Relaxed crystal structures

OsOF4 (P212121), relaxed in r2SCAN+rVV10:
{"group": "P2_12_12_1", "cell": {"a": 5.4, "b": 9.472, "c": 12.447}, "sites": [["Os", "4a", 0.114, 0.2318, 0.2942], ["Os", "4a", 0.1498, 0.4828, 0.988], ["O", "4a", 0.0791, 0.5735, 0.5297], ["O", "4a", 0.1446, 0.819, 0.2282], ["F", "4a", 0.0657, 0.8436, 0.4639], ["F", "4a", 0.1093, 0.1022, 0.5488], ["F", "4a", 0.0909, 0.5749, 0.1355], ["F", "4a", 0.1288, 0.1124, 0.1757], ["F", "4a", 0.1365, 0.4021, 0.8519], ["F", "4a", 0.155, 0.3437, 0.4328], ["F", "4a", 0.1295, 0.8689, 0.8572], ["F", "4a", 0.1557, 0.6509, 0.7291]]}

Hg3Nb2O2F8 (Cm), relaxed in r2SCAN+rVV10:
{"group": "Cm", "cell": {"a": 8.683, "b": 8.197, "c": 7.941, "beta": 116.22}, "sites": [["Hg", "2a", 0, 0, 0], ["Hg", "2a", 0.1188, 0, 0.3635], ["Hg", "2a", 0.8999, 0, 0.6373], ["Nb", "2a", 0.4998, 0, 0.2689], ["Nb", "2a", 0.4986, 0, 0.7746], ["O", "2a", 0.4855, 0, 0.4877], ["O", "2a", 0.5089, 0, 1.0026], ["F", "4b", 0.3401, 0.1716, 0.1539], ["F", "4b", 0.6918, 0.1542, 0.3465], ["F", "4b", 0.3081, 0.1532, 0.6501], ["F", "4b", 0.6588, 0.1696, 0.8129]]}

Hg3Ta2O2F8 (P1), relaxed in r2SCAN+rVV10:
{"group": "P1", "cell": {"a": 5.571, "b": 6.126, "c": 7.378, "alpha": 77.25, "beta": 96.3, "gamma": 87.87}, "sites": [["Hg", "1a", 0, 0, 0], ["Hg", "1a", 0.1061, 0.1294, 0.3084], ["Hg", "1a", 0.903, 0.866, 0.6924], ["Ta", "1a", 0.499, 0.4987, 0.0068], ["Ta", "1a", 0.5049, 0.4969, 0.5071], ["O", "1a", 0.39, 0.5023, 0.2428], ["O", "1a", 0.6134, 0.4915, 0.7596], ["F", "1a", 0.6616, 0.7749, 0.4271], ["F", "1a", 0.3418, 0.219, 0.5724], ["F", "1a", 0.2099, 0.6669, 0.5156], ["F", "1a", 0.7925, 0.3271, 0.4822], ["F", "1a", 0.4359, 0.8157, 0.9139], ["F", "1a", 0.5693, 0.1803, 0.0813], ["F", "1a", 0.183, 0.447, 0.8977], ["F", "1a", 0.8221, 0.5499, 0.1001]]}

Hg3Nb2O2F8 (P1), relaxed in r2SCAN+rVV10:
{"group": "P1", "cell": {"a": 5.589, "b": 5.984, "c": 7.551, "alpha": 77.81, "beta": 96.17, "gamma": 86.95}, "sites": [["Hg", "1a", 0, 0, 0], ["Hg", "1a", 0.1216, 0.1103, 0.3072], ["Hg", "1a", 0.9073, 0.8666, 0.6981], ["Nb", "1a", 0.4948, 0.4951, 0.0284], ["Nb", "1a", 0.5151, 0.4835, 0.5292], ["O", "1a", 0.3888, 0.5145, 0.242], ["O", "1a", 0.6212, 0.4606, 0.7634], ["F", "1a", 0.6679, 0.7664, 0.4444], ["F", "1a", 0.3376, 0.206, 0.5607], ["F", "1a", 0.2159, 0.6619, 0.5254], ["F", "1a", 0.7831, 0.3078, 0.4707], ["F", "1a", 0.4443, 0.8101, 0.9019], ["F", "1a", 0.5744, 0.1694, 0.0888], ["F", "1a", 0.1954, 0.4379, 0.9002], ["F", "1a", 0.825, 0.5436, 0.095]]}

Hg3Sb2O2F8 (P-1), relaxed in r2SCAN+rVV10:
{"group": "P-1", "cell": {"a": 5.592, "b": 6.326, "c": 7.092, "alpha": 75.8, "beta": 96.34, "gamma": 89.33}, "sites": [["Hg", "1a", 0, 0, 0], ["Hg", "2i", 0.0919, 0.1444, 0.3125], ["Sb", "1e", 0.5, 0.5, 0], ["Sb", "1h", 0.5, 0.5, 0.5], ["O", "2i", 0.3611, 0.494, 0.2408], ["F", "2i", 0.6777, 0.7584, 0.4058], ["F", "2i", 0.2289, 0.6833, 0.5107], ["F", "2i", 0.4416, 0.8089, 0.9161], ["F", "2i", 0.1848, 0.4528, 0.888]]}

Hg3As2O2F8 (P-1), relaxed in r2SCAN+rVV10:
{"group": "P-1", "cell": {"a": 5.414, "b": 6.569, "c": 6.591, "alpha": 70.96, "beta": 98.52, "gamma": 90.57}, "sites": [["Hg", "1a", 0, 0, 0], ["Hg", "2i", 0.0963, 0.151, 0.327], ["As", "1e", 0.5, 0.5, 0], ["As", "1h", 0.5, 0.5, 0.5], ["O", "2i", 0.3788, 0.4578, 0.2498], ["F", "2i", 0.6517, 0.7365, 0.369], ["F", "2i", 0.2274, 0.6571, 0.4673], ["F", "2i", 0.4483, 0.7804, 0.9266], ["F", "2i", 0.1928, 0.4742, 0.8854]]}

Hg3As2O2F8 (P-1), no spin, relaxed in r2SCAN+rVV10:
{"group": "P-1", "cell": {"a": 6.568, "b": 5.414, "c": 6.591, "alpha": 98.5, "beta": 70.97, "gamma": 90.57}, "sites": [["Hg", "1a", 0, 0, 0], ["Hg", "2i", 0.151, 0.0963, 0.327], ["As", "1e", 0.5, 0.5, 0], ["As", "1h", 0.5, 0.5, 0.5], ["O", "2i", 0.4577, 0.3788, 0.2499], ["F", "2i", 0.7365, 0.6516, 0.369], ["F", "2i", 0.3429, 0.7726, 0.5326], ["F", "2i", 0.5259, 0.8072, 0.1145], ["F", "2i", 0.2196, 0.5518, 0.0733]]}

Hg2TaOF4 (P-1), relaxed in r2SCAN+rVV10:
{"group": "P-1", "cell": {"a": 5.618, "b": 7.727, "c": 7.431, "alpha": 61.54, "beta": 97.03, "gamma": 81.05}, "sites": [["Hg", "2i", 0.0795, 0.0582, 0.1283], ["Hg", "2i", 0.21, 0.1404, 0.4271], ["Ta", "1e", 0.5, 0.5, 0], ["Ta", "1h", 0.5, 0.5, 0.5], ["O", "2i", 0.4039, 0.486, 0.2491], ["F", "2i", 0.5913, 0.7546, 0.3363], ["F", "2i", 0.1704, 0.6503, 0.4543], ["F", "2i", 0.3891, 0.7929, 0.8512], ["F", "2i", 0.1815, 0.4773, 0.903]]}

Hg3Ta2O2F8 (P-1), relaxed in r2SCAN+rVV10:
{"group": "P-1", "cell": {"a": 5.572, "b": 6.131, "c": 7.366, "alpha": 77.19, "beta": 96.31, "gamma": 87.9}, "sites": [["Hg", "1a", 0, 0, 0], ["Hg", "2i", 0.1015, 0.1317, 0.3084], ["Ta", "1e", 0.5, 0.5, 0], ["Ta", "1h", 0.5, 0.5, 0.5], ["O", "2i", 0.3886, 0.5053, 0.2416], ["F", "2i", 0.6594, 0.7783, 0.4269], ["F", "2i", 0.2082, 0.6693, 0.5165], ["F", "2i", 0.4332, 0.8178, 0.9159], ["F", "2i", 0.1802, 0.4484, 0.8988]]}

UO2F2 (R-3m), relaxed in r2SCAN+rVV10:
{"group": "R-3m", "cell": {"a": 4.208, "c": 14.994}, "sites": [["U", "3a", 0, 0, 0], ["O", "6c", 0, 0, 0.1166], ["F", "6c", 0, 0, 0.3361]]}

Hg3Ta2O2F8 (P21/c), relaxed in r2SCAN+rVV10:
{"group": "P2_1/c", "cell": {"a": 5.413, "b": 7.49, "c": 12.616, "beta": 95.02}, "sites": [["Hg", "2a", 0, 0, 0], ["Hg", "4e", 0.8179, 0.3128, 0.032], ["Ta", "4e", 0.4954, 0.5247, 0.2454], ["O", "4e", 0.5837, 0.2608, 0.2294], ["F", "4e", 0.3963, 0.4487, 0.3793], ["F", "4e", 0.6223, 0.5606, 0.103], ["F", "4e", 0.8338, 0.5572, 0.2981], ["F", "4e", 0.1915, 0.4718, 0.161]]}

Hg3Ta2O2F8 (C2/m), relaxed in r2SCAN+rVV10:
{"group": "C2/m", "cell": {"a": 14.029, "b": 7.483, "c": 6.139, "beta": 115.67}, "sites": [["Hg", "2a", 0, 0, 0], ["Hg", "4i", 0.1181, 0, 0.7735], ["Ta", "4f", 0.25, 0.25, 0.5], ["O", "4i", 0.217, 0, 0.5509], ["F", "8j", 0.1032, 0.2879, 0.302], ["F", "8j", 0.2298, 0.3182, 0.7764]]}
